Relaxed structures from a DFT study of Si on Ru's site at the coherent twin boundary on (10-11) in Ru (P63/mmc)

They can include metastable forms and reference structures, such as a clean host or a free molecule. Learned potentials proposed many of the starting structures, and made any amorphous part.

A guest at one site (Ru251Si), relaxed in r2SCAN:
252
Lattice="0 -9.7272 0 9.465 4.8636 0 0 0 37.0777" pbc="T T T"
Ru 2.704 -4.631 0.819
Ru 5.413 -4.646 0.803
Ru 8.112 -4.647 0.803
Ru 1.362 0.214 0.797
Ru 4.046 0.214 0.797
Ru 6.761 0.217 0.803
Ru 9.461 0.218 0.803
Si 2.704 -7.261 1.142
Ru 1.349 -2.401 1.146
Ru 4.06 -2.401 1.146
Ru 6.776 -2.402 1.145
Ru 9.462 -2.396 1.133
Ru 5.412 2.468 1.133
Ru 8.098 2.461 1.145
Ru -0.001 -0.917 2.846
Ru 5.409 -0.917 2.846
Ru 1.363 -5.763 2.851
Ru 4.046 -5.763 2.851
Ru 6.761 -5.77 2.852
Ru 2.704 -0.91 2.854
Ru 8.113 -0.906 2.852
Ru 1.361 -8.396 3.21
Ru 2.704 -3.543 3.19
Ru 5.41 -3.525 3.2
Ru 8.116 -3.528 3.197
Ru 4.048 1.331 3.21
Ru 6.758 1.336 3.197
Ru 9.464 1.339 3.2
Ru -0.001 -6.905 4.919
Ru 2.704 -6.904 4.922
Ru 5.409 -6.905 4.919
Ru 1.353 -2.043 4.92
Ru 4.055 -2.043 4.92
Ru 6.761 -2.038 4.92
Ru 8.113 2.825 4.92
Ru 0.008 -9.514 5.226
Ru 1.35 -4.654 5.242
Ru 4.058 -4.654 5.242
Ru 6.76 -4.66 5.238
Ru 2.704 0.195 5.234
Ru 5.4 0.213 5.226
Ru 8.113 0.204 5.238
Ru 1.352 -8.03 6.941
Ru -0.001 -3.17 6.939
Ru 2.704 -3.178 6.934
Ru 5.409 -3.17 6.939
Ru 8.113 -3.169 6.935
Ru 4.056 1.698 6.941
Ru 6.761 1.695 6.935
Ru 2.704 -5.758 7.324
Ru 5.41 -5.747 7.329
Ru 1.351 -0.879 7.332
Ru 4.058 -0.879 7.332
Ru 6.76 -0.882 7.328
Ru 9.464 -0.884 7.329
Ru 8.114 3.982 7.328
Ru 0.001 -9.182 9.215
Ru 1.352 -6.942 9.218
Ru 4.056 -6.942 9.218
Ru 1.352 -4.318 9.216
Ru 4.057 -4.318 9.216
Ru 6.761 -4.318 9.214
Ru -0.001 -2.078 9.214
Ru 2.704 -2.079 9.212
Ru 5.409 -2.078 9.214
Ru 8.113 -2.08 9.214
Ru 2.704 0.544 9.212
Ru 5.407 0.545 9.215
Ru 8.113 0.545 9.214
Ru 6.761 2.784 9.214
Ru -0.001 -5.748 11.102
Ru 2.704 -5.747 11.101
Ru 5.409 -5.748 11.102
Ru 1.353 -0.885 11.102
Ru 4.056 -0.885 11.102
Ru 6.761 -0.885 11.102
Ru 8.112 3.978 11.102
Ru 1.352 -8.034 11.494
Ru 0.001 -3.17 11.492
Ru 2.704 -3.169 11.492
Ru 5.408 -3.17 11.492
Ru 8.113 -3.17 11.493
Ru 4.057 1.693 11.494
Ru 6.761 1.693 11.493
Ru 0 -9.524 13.192
Ru 1.352 -4.661 13.193
Ru 4.056 -4.661 13.193
Ru 6.76 -4.661 13.192
Ru 2.704 0.203 13.191
Ru 5.409 0.203 13.192
Ru 8.113 0.203 13.192
Ru 0 -6.908 13.513
Ru 2.704 -6.907 13.513
Ru 5.408 -6.908 13.513
Ru 1.352 -2.044 13.513
Ru 4.057 -2.044 13.513
Ru 6.761 -2.044 13.513
Ru 8.113 2.82 13.513
Ru 1.352 -8.393 15.234
Ru 0 -3.53 15.234
Ru 2.704 -3.529 15.234
Ru 5.408 -3.53 15.234
Ru 8.113 -3.529 15.234
Ru 4.057 1.334 15.234
Ru 6.761 1.334 15.234
Ru 1.352 -5.772 15.581
Ru 4.057 -5.772 15.581
Ru 6.761 -5.771 15.581
Ru 0 -0.908 15.58
Ru 2.704 -0.908 15.58
Ru 5.408 -0.908 15.58
Ru 8.113 -0.908 15.581
Ru 0 -7.266 17.288
Ru 2.704 -7.266 17.288
Ru 1.352 -2.403 17.288
Ru 4.057 -2.403 17.288
Ru 6.761 -2.403 17.288
Ru 5.408 2.461 17.288
Ru 8.113 2.461 17.288
Ru 0 -4.648 17.629
Ru 2.704 -4.647 17.629
Ru 5.409 -4.648 17.629
Ru 8.113 -4.648 17.629
Ru 1.352 0.216 17.629
Ru 4.056 0.216 17.629
Ru 6.761 0.216 17.629
Ru 1.352 -6.138 19.343
Ru 4.057 -6.138 19.343
Ru 6.761 -6.138 19.343
Ru 0 -1.274 19.343
Ru 2.704 -1.274 19.343
Ru 5.408 -1.274 19.343
Ru 8.113 -1.274 19.343
Ru 0 -8.383 19.684
Ru 1.352 -3.519 19.684
Ru 4.056 -3.519 19.684
Ru 6.761 -3.519 19.684
Ru 2.704 1.345 19.684
Ru 5.408 1.344 19.684
Ru 8.113 1.345 19.684
Ru 0 -5.014 21.392
Ru 2.704 -5.013 21.391
Ru 5.409 -5.014 21.392
Ru 8.113 -5.014 21.391
Ru 1.352 -0.15 21.392
Ru 4.056 -0.15 21.392
Ru 6.761 -0.15 21.391
Ru 1.352 -7.256 21.738
Ru 4.056 -7.256 21.738
Ru 0 -2.393 21.738
Ru 2.704 -2.392 21.738
Ru 5.409 -2.393 21.738
Ru 8.113 -2.392 21.738
Ru 6.761 2.471 21.738
Ru 0 -8.742 23.459
Ru 1.352 -3.878 23.459
Ru 4.056 -3.878 23.459
Ru 6.761 -3.878 23.459
Ru 2.704 0.986 23.46
Ru 5.408 0.985 23.459
Ru 8.113 0.986 23.459
Ru 0 -6.125 23.78
Ru 2.704 -6.125 23.779
Ru 5.409 -6.125 23.78
Ru 1.352 -1.261 23.78
Ru 4.056 -1.261 23.78
Ru 6.761 -1.261 23.78
Ru 8.113 3.603 23.78
Ru 1.353 -7.615 25.479
Ru 4.056 -7.615 25.479
Ru -0.001 -2.752 25.479
Ru 2.704 -2.751 25.48
Ru 5.409 -2.752 25.479
Ru 8.113 -2.751 25.479
Ru 6.76 2.112 25.479
Ru 1.352 -5.036 25.87
Ru 4.056 -5.036 25.87
Ru 6.761 -5.037 25.87
Ru 0 -0.174 25.871
Ru 2.704 -0.173 25.87
Ru 5.408 -0.174 25.871
Ru 8.112 -0.173 25.87
Ru 1.352 -8.707 27.756
Ru -0.001 -6.467 27.759
Ru 2.704 -6.466 27.756
Ru 5.409 -6.467 27.759
Ru 0 -3.843 27.757
Ru 2.704 -3.843 27.757
Ru 5.408 -3.843 27.757
Ru 8.112 -3.843 27.757
Ru 1.353 -1.603 27.757
Ru 4.056 -1.603 27.757
Ru 6.76 -1.602 27.756
Ru 4.056 1.021 27.756
Ru 6.761 1.021 27.757
Ru 8.113 3.261 27.756
Ru 1.352 -5.038 29.644
Ru 4.057 -5.038 29.644
Ru 6.76 -5.037 29.644
Ru 0 -0.172 29.645
Ru 2.704 -0.174 29.644
Ru 5.408 -0.172 29.645
Ru 8.113 -0.174 29.644
Ru 1.351 -7.616 30.034
Ru 4.057 -7.616 30.034
Ru 0.001 -2.753 30.036
Ru 2.704 -2.753 30.035
Ru 5.407 -2.753 30.036
Ru 8.113 -2.75 30.033
Ru 6.761 2.114 30.033
Ru 0 -6.126 31.736
Ru 2.704 -6.128 31.733
Ru 5.409 -6.126 31.736
Ru 1.352 -1.262 31.732
Ru 4.057 -1.262 31.732
Ru 6.761 -1.263 31.734
Ru 8.112 3.601 31.734
Ru 1.352 -3.882 32.052
Ru 4.056 -3.882 32.052
Ru 6.758 -3.878 32.056
Ru 9.464 -3.88 32.054
Ru 2.704 0.989 32.057
Ru 5.41 0.983 32.054
Ru 8.115 0.985 32.056
Ru 1.353 -7.261 33.772
Ru 4.056 -7.261 33.772
Ru 0.001 -2.389 33.78
Ru 2.704 -2.392 33.776
Ru 5.408 -2.389 33.78
Ru 8.112 -2.393 33.773
Ru 6.762 2.471 33.773
Ru 0.011 -5.023 34.133
Ru 2.704 -5.006 34.129
Ru 5.398 -5.023 34.133
Ru 8.114 -5.012 34.12
Ru 1.349 -0.155 34.118
Ru 4.06 -0.155 34.118
Ru 6.76 -0.148 34.12
Ru 1.353 -3.518 35.829
Ru 4.055 -3.518 35.829
Ru 6.761 -3.519 35.826
Ru 9.463 -3.52 35.826
Ru 2.704 1.332 35.833
Ru 5.411 1.343 35.826
Ru 8.112 1.344 35.826
Ru 1.34 -6.141 36.17
Ru 4.068 -6.141 36.17
Ru 6.76 -6.139 36.167
Ru 0.001 -1.277 36.167
Ru 2.704 -1.26 36.178
Ru 5.408 -1.277 36.167
Ru 8.114 -1.275 36.167

A guest at one site (Ru251Si), relaxed in r2SCAN:
252
Lattice="0 -9.7272 0 9.465 4.8636 0 0 0 37.0777" pbc="T T T"
Ru 8.111 -4.654 0.816
Ru 2.708 -4.649 0.803
Ru 5.424 -4.648 0.804
Si 1.352 0.21 0.81
Ru 4.058 0.209 0.816
Ru 6.746 0.216 0.804
Ru 9.461 0.215 0.803
Ru 1.352 -2.417 1.129
Ru 4.061 -2.405 1.147
Ru 6.761 -2.403 1.146
Ru 5.408 2.46 1.146
Ru 8.108 2.459 1.147
Ru 0.01 -7.264 1.153
Ru 2.694 -7.264 1.153
Ru 1.352 -5.785 2.843
Ru 4.055 -5.77 2.853
Ru 6.761 -5.771 2.852
Ru 2.716 -0.905 2.851
Ru 5.408 -0.907 2.852
Ru 8.114 -0.906 2.853
Ru 9.453 3.959 2.851
Ru 1.352 -8.379 3.195
Ru 0.001 -3.53 3.197
Ru 2.703 -3.53 3.197
Ru 5.409 -3.528 3.2
Ru 8.111 -3.529 3.2
Ru 4.058 1.335 3.2
Ru 6.76 1.335 3.2
Ru 2.708 -6.901 4.922
Ru 5.406 -6.908 4.92
Ru 1.352 -2.052 4.912
Ru 4.046 -2.034 4.907
Ru 6.763 -2.045 4.92
Ru 9.461 -2.038 4.922
Ru 8.124 2.829 4.907
Ru 0.001 -9.52 5.241
Ru 1.352 -4.661 5.238
Ru 4.056 -4.664 5.233
Ru 6.76 -4.661 5.241
Ru 2.703 0.207 5.241
Ru 5.409 0.203 5.241
Ru 8.113 0.2 5.233
Ru 1.352 -8.036 6.935
Ru 0 -3.166 6.939
Ru 2.705 -3.166 6.939
Ru 5.405 -3.17 6.935
Ru 8.112 -3.169 6.938
Ru 4.057 1.695 6.938
Ru 6.764 1.694 6.935
Ru 0 -5.745 7.33
Ru 2.704 -5.745 7.33
Ru 5.409 -5.747 7.328
Ru 1.352 -0.881 7.331
Ru 4.057 -0.885 7.326
Ru 6.761 -0.883 7.328
Ru 8.113 3.978 7.326
Ru 0 -9.181 9.215
Ru 1.352 -6.941 9.214
Ru 4.056 -6.942 9.215
Ru 1.352 -4.317 9.216
Ru 4.056 -4.317 9.212
Ru 6.761 -4.319 9.217
Ru -0.001 -2.078 9.216
Ru 2.705 -2.078 9.216
Ru 5.41 -2.078 9.214
Ru 8.113 -2.078 9.215
Ru 2.704 0.546 9.215
Ru 5.408 0.544 9.217
Ru 8.113 0.546 9.212
Ru 6.759 2.785 9.214
Ru 0 -5.749 11.103
Ru 2.704 -5.749 11.103
Ru 5.409 -5.749 11.103
Ru 1.352 -0.885 11.102
Ru 4.057 -0.883 11.1
Ru 6.76 -0.885 11.103
Ru 8.112 3.981 11.1
Ru 1.352 -8.033 11.492
Ru 0 -3.17 11.492
Ru 2.704 -3.17 11.492
Ru 5.408 -3.171 11.492
Ru 8.113 -3.169 11.493
Ru 4.057 1.695 11.493
Ru 6.761 1.693 11.492
Ru 0 -9.524 13.192
Ru 1.352 -4.66 13.192
Ru 4.056 -4.659 13.192
Ru 6.76 -4.66 13.192
Ru 2.704 0.204 13.192
Ru 5.409 0.203 13.192
Ru 8.113 0.204 13.192
Ru 0 -6.906 13.512
Ru 2.704 -6.906 13.512
Ru 5.409 -6.907 13.513
Ru 1.352 -2.043 13.512
Ru 4.057 -2.043 13.512
Ru 6.761 -2.043 13.513
Ru 8.113 2.821 13.512
Ru 1.352 -8.393 15.234
Ru 0 -3.529 15.234
Ru 2.704 -3.529 15.234
Ru 5.409 -3.529 15.234
Ru 8.113 -3.528 15.234
Ru 4.056 1.335 15.234
Ru 6.761 1.335 15.234
Ru 1.352 -5.771 15.581
Ru 4.056 -5.771 15.58
Ru 6.761 -5.771 15.581
Ru 0 -0.907 15.58
Ru 2.704 -0.907 15.58
Ru 5.409 -0.907 15.581
Ru 8.113 -0.907 15.58
Ru 0 -7.266 17.288
Ru 2.704 -7.266 17.288
Ru 1.352 -2.402 17.288
Ru 4.056 -2.402 17.288
Ru 6.761 -2.402 17.288
Ru 5.409 2.461 17.288
Ru 8.113 2.462 17.288
Ru 0 -4.647 17.629
Ru 2.704 -4.647 17.629
Ru 5.408 -4.647 17.629
Ru 8.113 -4.647 17.629
Ru 1.352 0.217 17.629
Ru 4.056 0.217 17.629
Ru 6.761 0.217 17.629
Ru 1.352 -6.137 19.343
Ru 4.056 -6.137 19.343
Ru 6.761 -6.137 19.343
Ru 0 -1.274 19.343
Ru 2.704 -1.274 19.343
Ru 5.409 -1.274 19.343
Ru 8.113 -1.274 19.343
Ru 0 -8.382 19.684
Ru 1.352 -3.518 19.684
Ru 4.056 -3.518 19.684
Ru 6.761 -3.518 19.684
Ru 2.704 1.345 19.684
Ru 5.409 1.345 19.684
Ru 8.113 1.345 19.684
Ru 0 -5.013 21.391
Ru 2.704 -5.013 21.391
Ru 5.409 -5.013 21.391
Ru 8.113 -5.013 21.391
Ru 1.352 -0.15 21.392
Ru 4.056 -0.15 21.391
Ru 6.761 -0.15 21.391
Ru 1.352 -7.255 21.738
Ru 4.056 -7.256 21.738
Ru 0 -2.392 21.738
Ru 2.704 -2.392 21.738
Ru 5.409 -2.392 21.738
Ru 8.113 -2.392 21.738
Ru 6.761 2.472 21.738
Ru 0 -8.741 23.459
Ru 1.352 -3.878 23.459
Ru 4.056 -3.878 23.459
Ru 6.761 -3.878 23.459
Ru 2.704 0.986 23.459
Ru 5.409 0.986 23.459
Ru 8.113 0.986 23.459
Ru 0 -6.124 23.779
Ru 2.704 -6.124 23.779
Ru 5.408 -6.124 23.78
Ru 1.352 -1.261 23.78
Ru 4.057 -1.261 23.78
Ru 6.761 -1.26 23.78
Ru 8.113 3.603 23.78
Ru 1.352 -7.614 25.479
Ru 4.056 -7.615 25.479
Ru 0 -2.751 25.479
Ru 2.705 -2.751 25.479
Ru 5.409 -2.751 25.479
Ru 8.113 -2.752 25.479
Ru 6.761 2.113 25.479
Ru 1.352 -5.035 25.869
Ru 4.056 -5.037 25.87
Ru 6.76 -5.037 25.869
Ru 0 -0.173 25.87
Ru 2.704 -0.173 25.87
Ru 5.409 -0.173 25.869
Ru 8.113 -0.173 25.87
Ru 1.352 -8.706 27.757
Ru 2.706 -6.466 27.759
Ru 5.408 -6.466 27.757
Ru 0.001 -3.843 27.757
Ru 2.704 -3.843 27.757
Ru 5.408 -3.842 27.757
Ru 8.112 -3.844 27.757
Ru 1.352 -1.602 27.757
Ru 4.056 -1.603 27.755
Ru 6.761 -1.602 27.757
Ru 9.464 -1.603 27.759
Ru 4.057 1.02 27.757
Ru 6.761 1.021 27.757
Ru 8.114 3.26 27.755
Ru 1.352 -5.037 29.645
Ru 4.056 -5.038 29.645
Ru 6.761 -5.036 29.643
Ru 0 -0.173 29.642
Ru 2.704 -0.173 29.642
Ru 5.408 -0.172 29.643
Ru 8.113 -0.174 29.645
Ru 1.352 -7.614 30.034
Ru 4.056 -7.615 30.033
Ru 0 -2.751 30.034
Ru 2.704 -2.751 30.034
Ru 5.41 -2.753 30.035
Ru 8.114 -2.752 30.033
Ru 6.759 2.111 30.035
Ru 2.706 -6.128 31.731
Ru 5.407 -6.126 31.734
Ru 1.352 -1.257 31.737
Ru 4.058 -1.264 31.734
Ru 6.763 -1.262 31.734
Ru 9.463 -1.264 31.731
Ru 8.111 3.6 31.734
Ru -0.001 -8.747 32.052
Ru 1.352 -3.872 32.058
Ru 4.056 -3.88 32.053
Ru 6.761 -3.88 32.057
Ru 2.705 0.98 32.052
Ru 5.408 0.984 32.057
Ru 8.113 0.984 32.053
Ru 4.047 -7.267 33.788
Ru 1.352 -7.247 33.78
Ru 2.706 -2.397 33.771
Ru 5.407 -2.393 33.775
Ru 8.122 -2.403 33.788
Ru 6.762 2.47 33.775
Ru 9.463 2.466 33.771
Ru 0.001 -5.013 34.121
Ru 2.704 -5.013 34.121
Ru 5.408 -5.018 34.121
Ru 8.113 -5.016 34.121
Ru 1.352 -0.154 34.117
Ru 4.056 -0.152 34.121
Ru 6.761 -0.155 34.121
Ru 0.008 -8.38 35.816
Ru 1.352 -3.508 35.837
Ru 4.057 -3.522 35.827
Ru 6.765 -3.52 35.829
Ru 2.697 1.347 35.816
Ru 5.404 1.343 35.829
Ru 8.112 1.341 35.827
Ru 1.352 -6.136 36.167
Ru 4.057 -6.129 36.174
Ru 6.76 -6.14 36.169
Ru 0.011 -1.285 36.17
Ru 2.693 -1.285 36.17
Ru 5.41 -1.277 36.169
Ru 8.112 -1.266 36.174
